Relaxed point defects in HgNa3Ru4O12 (R3)

Each is one defect in a periodic cell, named by the atoms that it adds and removes. Nearby atoms may have rearranged, and its site needn't be the most stable one. Unless it was free, the lattice is the bulk crystal's, which may come from another functional.

One O vacancy (Hg4Na12O47Ru16, net moment 0.3 μB), relaxed in r2SCAN:
79
Lattice="10.5447 0 0 -5.2723 9.132 0 21.0894 -12.1759 10.3348" pbc="T T T"
Ru 2.549 1.468 0.025
Ru 7.931 1.544 0.047
Ru 5.266 6.063 0.025
Ru -0.026 6.19 0.047
O 1.554 2.954 1.031
O 6.902 6.336 1.029
O 7.375 -0.01 1.115
O 4.201 1.693 1.071
O 9.579 1.842 1.062
O 6.828 2.768 1.132
O 4.667 4.487 1.112
O -0.622 4.62 1.093
O 1.643 6.436 1.118
O 4.283 7.417 1.055
O -1.081 7.48 1.097
Hg 11.23 0.022 1.437
Hg 7.876 4.547 2.037
Hg 2.623 4.623 2.049
Hg 5.357 0.01 2.102
Na 8.062 -1.474 3.005
Na 5.273 3.047 3.048
Na 10.546 2.978 3.014
Na 13.229 -1.59 3.071
O 11.639 -4.371 4.104
O 16.895 -4.386 4.102
O 8.906 -3.325 4.087
O 14.195 -3.318 4.113
O 11.176 -1.504 4.091
O 16.487 -1.48 4.119
O 8.957 0.234 4.127
O 14.256 0.182 4.113
O 6.253 1.271 4.126
O 11.566 1.262 4.098
O 8.547 3.081 4.128
O 13.821 3.066 4.119
Ru 15.856 -3.058 5.098
Ru 10.578 -3.048 5.088
Ru 7.931 1.517 5.122
Ru 13.202 1.502 5.109
Ru 10.564 -0.007 5.183
Ru 13.213 -4.573 5.269
Ru 18.487 -4.585 5.257
Ru 15.842 -0.014 5.278
O 17.866 -6.141 6.237
O 14.875 -4.311 6.242
O 20.139 -4.323 6.225
O 12.152 -3.257 6.233
O 17.446 -3.268 6.226
O 9.952 -1.565 6.193
O 15.241 -1.584 6.241
O 12.207 0.232 6.21
O 9.529 1.29 6.221
O 12.608 -6.127 6.26
O 17.487 0.262 6.265
O 14.779 1.282 6.253
Na 15.817 -6.107 7.295
Na 21.11 -6.095 7.307
Na 13.198 -1.51 7.313
Na 18.491 -1.513 7.291
Na 15.853 -3.054 8.137
Na 21.056 -3.022 8.14
Na 23.711 -7.637 8.186
Na 18.428 -7.544 8.176
O 16.736 -4.882 9.222
O 18.982 -3.004 9.188
O 27.39 -10.495 9.316
O 22.068 -10.394 9.29
O 24.716 -9.403 9.256
O 19.377 -9.291 9.301
O 26.958 -7.645 9.298
O 21.689 -7.476 9.279
O 24.709 -5.914 9.309
O 19.504 -5.818 9.279
O 22.072 -4.705 9.317
O 24.407 -2.979 9.29
Ru 21.065 -9.041 10.246
Ru 18.416 -4.481 10.214
Ru 26.314 -9.19 10.26
Ru 23.76 -4.535 10.254
